Relaxed structures: Fm-3m Au(111) on P-3m1 Sb2Te(0001)

9 cells of Au(111) on 4 of Sb2Te(0001), with [01-1] along [11-20]; the film is strained by −1.0% and −1.0% in the plane and +1.5% along its normal. The learned potential PET-MAD placed the film on the substrate, for up to three pairs of terminations. DFT then relaxed up to 6 Å on each side of the interface, with the rest of the substrate held and the rest of the film rigid, and the same atoms of each slab alone.

The interface (Au45Sb24Te12), relaxed in r2SCAN+rVV10:
81
Lattice="8.6315 0 0 -4.3157 7.4751 0 0 0 40.32" pbc="T T F"
Te 0 2.493 6.522
Te 4.316 2.493 6.522
Te -2.158 6.23 6.522
Te 2.158 6.23 6.522
Sb 2.163 1.25 8.201
Sb 6.478 1.25 8.201
Sb 0.005 4.988 8.201
Sb 4.32 4.988 8.201
Te 0.001 0.002 10.164
Te 4.316 0.002 10.164
Te -2.157 3.739 10.164
Te 2.158 3.739 10.164
Sb 0 2.492 12.083
Sb 4.316 2.492 12.083
Sb -2.158 6.229 12.083
Sb 2.158 6.229 12.083
Te 2.158 1.246 13.774
Te 6.474 1.246 13.774
Te 0 4.983 13.774
Te 4.316 4.983 13.774
Sb 0 0 16.325
Sb 4.316 0 16.325
Sb -2.158 3.737 16.325
Sb 2.158 3.737 16.325
Sb 2.161 6.228 17.823
Sb -0.001 2.493 17.869
Sb 4.323 2.494 17.865
Sb -2.156 6.223 17.865
Sb 6.529 1.177 20.078
Sb 0.091 4.974 20.078
Sb 4.338 4.973 20.089
Sb 2.22 1.211 20.182
Sb -2.093 3.704 21.495
Sb 2.217 3.699 21.715
Sb -4.253 7.448 21.715
Sb 0.074 7.437 21.715
Au -0.725 1.279 24.163
Au 2.142 1.282 24.225
Au 5.022 1.283 24.166
Au -2.163 3.765 24.168
Au 0.709 3.766 24.164
Au 3.601 3.763 24.188
Au -3.592 6.25 24.19
Au -0.736 6.259 24.169
Au 2.157 6.257 24.244
Au 0.761 2.083 26.608
Au 3.654 2.075 26.607
Au 6.522 2.074 26.574
Au -0.667 4.573 26.574
Au 2.21 4.565 26.624
Au 5.088 4.568 26.581
Au -2.102 7.057 26.607
Au 0.772 7.061 26.627
Au 3.652 7.063 26.625
Au 0.851 0.373 28.982
Au 3.728 0.373 28.982
Au 6.605 0.373 28.982
Au -0.588 2.864 28.982
Au 2.289 2.864 28.982
Au 5.167 2.864 28.982
Au -2.026 5.356 28.982
Au 0.851 5.356 28.982
Au 3.728 5.356 28.982
Au -0.584 1.201 31.393
Au 2.293 1.201 31.393
Au 5.171 1.201 31.393
Au -2.022 3.693 31.393
Au 0.855 3.693 31.393
Au 3.732 3.693 31.393
Au -3.461 6.185 31.393
Au -0.584 6.185 31.393
Au 2.294 6.185 31.393
Au 0.854 2.034 33.864
Au 3.732 2.034 33.864
Au 6.609 2.034 33.864
Au -0.584 4.525 33.864
Au 2.293 4.525 33.864
Au 5.17 4.525 33.864
Au -2.023 7.017 33.864
Au 0.854 7.017 33.864
Au 3.732 7.017 33.864

The strained slab of Fm-3m Au(111) alone (Au45), relaxed in r2SCAN+rVV10:
45
Lattice="8.6315 0 0 -4.3157 7.4751 0 0 0 23.04" pbc="T T F"
Au -0.733 1.305 6.708
Au 2.144 1.305 6.708
Au 5.021 1.305 6.708
Au -2.172 3.797 6.709
Au 0.705 3.797 6.708
Au 3.583 3.797 6.708
Au -3.61 6.288 6.708
Au -0.733 6.288 6.709
Au 2.144 6.288 6.709
Au 0.717 2.132 9.132
Au 3.594 2.131 9.132
Au 6.471 2.131 9.132
Au -0.722 4.623 9.132
Au 2.155 4.623 9.132
Au 5.032 4.623 9.132
Au -2.161 7.115 9.132
Au 0.717 7.115 9.132
Au 3.594 7.115 9.132
Au 0.757 0.45 11.522
Au 3.634 0.45 11.522
Au 6.511 0.45 11.522
Au -0.682 2.942 11.522
Au 2.195 2.942 11.522
Au 5.073 2.942 11.522
Au -2.12 5.433 11.522
Au 0.757 5.433 11.522
Au 3.634 5.433 11.522
Au -0.678 1.278 13.933
Au 2.199 1.278 13.933
Au 5.077 1.278 13.933
Au -2.116 3.77 13.933
Au 0.761 3.77 13.933
Au 3.638 3.77 13.933
Au -3.555 6.262 13.933
Au -0.678 6.262 13.933
Au 2.199 6.262 13.933
Au 0.76 2.111 16.404
Au 3.638 2.111 16.404
Au 6.515 2.111 16.404
Au -0.678 4.602 16.404
Au 2.199 4.602 16.404
Au 5.076 4.602 16.404
Au -2.117 7.094 16.404
Au 0.76 7.094 16.404
Au 3.638 7.094 16.404

The interface (Au45Sb24Te12), relaxed in r2SCAN+rVV10:
81
Lattice="8.6315 0 0 -4.3157 7.4751 0 0 0 40.96" pbc="T T F"
Sb 0.004 0.003 6.726
Sb 4.32 0.003 6.726
Sb -2.154 3.74 6.726
Sb 2.162 3.74 6.726
Sb 0.005 2.499 8.242
Sb 4.321 2.499 8.242
Sb -2.152 6.237 8.242
Sb 2.163 6.237 8.242
Sb 2.154 1.243 10.543
Sb 6.47 1.243 10.543
Sb -0.004 4.981 10.543
Sb 4.312 4.981 10.543
Sb 0 0 12.057
Sb 4.316 0 12.057
Sb -2.158 3.737 12.057
Sb 2.158 3.737 12.057
Te 0 2.492 14.608
Te 4.316 2.492 14.608
Te -2.158 6.229 14.608
Te 2.158 6.229 14.608
Sb 2.158 1.246 16.299
Sb 6.474 1.246 16.299
Sb 0 4.983 16.299
Sb 4.316 4.983 16.299
Te -2.154 3.734 18.214
Te 2.163 3.74 18.257
Te 0.005 7.471 18.25
Te 4.316 7.468 18.257
Sb -0.034 2.509 20.192
Sb 4.315 2.513 20.174
Sb -2.178 6.217 20.174
Sb 2.141 6.237 20.319
Te 2.164 1.241 21.808
Te 6.483 1.25 22.007
Te -0.001 4.972 22.006
Te 4.327 4.975 21.99
Au 2.124 1.259 24.573
Au 4.99 1.258 24.581
Au 7.89 1.253 24.585
Au 0.696 3.744 24.585
Au 3.556 3.749 24.572
Au 6.446 3.747 24.648
Au 2.118 6.246 24.646
Au 5 6.249 24.572
Au -0.757 6.253 24.581
Au 0.733 2.06 26.987
Au 3.611 2.065 26.988
Au 6.49 2.054 27.024
Au 2.177 4.545 27.012
Au -0.699 4.553 27.024
Au 5.05 4.551 27.026
Au -2.147 7.041 26.987
Au 0.724 7.049 27.017
Au 3.619 7.042 27.012
Au 0.812 0.353 29.389
Au 3.689 0.353 29.389
Au 6.566 0.353 29.389
Au -0.627 2.844 29.389
Au 2.25 2.844 29.389
Au 5.127 2.844 29.389
Au -2.066 5.336 29.389
Au 0.812 5.336 29.389
Au 3.689 5.336 29.389
Au -0.623 1.181 31.799
Au 2.254 1.181 31.799
Au 5.131 1.181 31.799
Au -2.062 3.673 31.799
Au 0.816 3.673 31.799
Au 3.693 3.673 31.799
Au -3.5 6.164 31.799
Au -0.623 6.164 31.799
Au 2.254 6.164 31.799
Au 0.815 2.014 34.27
Au 3.692 2.014 34.27
Au 6.569 2.014 34.27
Au -0.623 4.505 34.27
Au 2.254 4.505 34.27
Au 5.131 4.505 34.27
Au -2.062 6.997 34.27
Au 0.815 6.997 34.27
Au 3.692 6.997 34.27
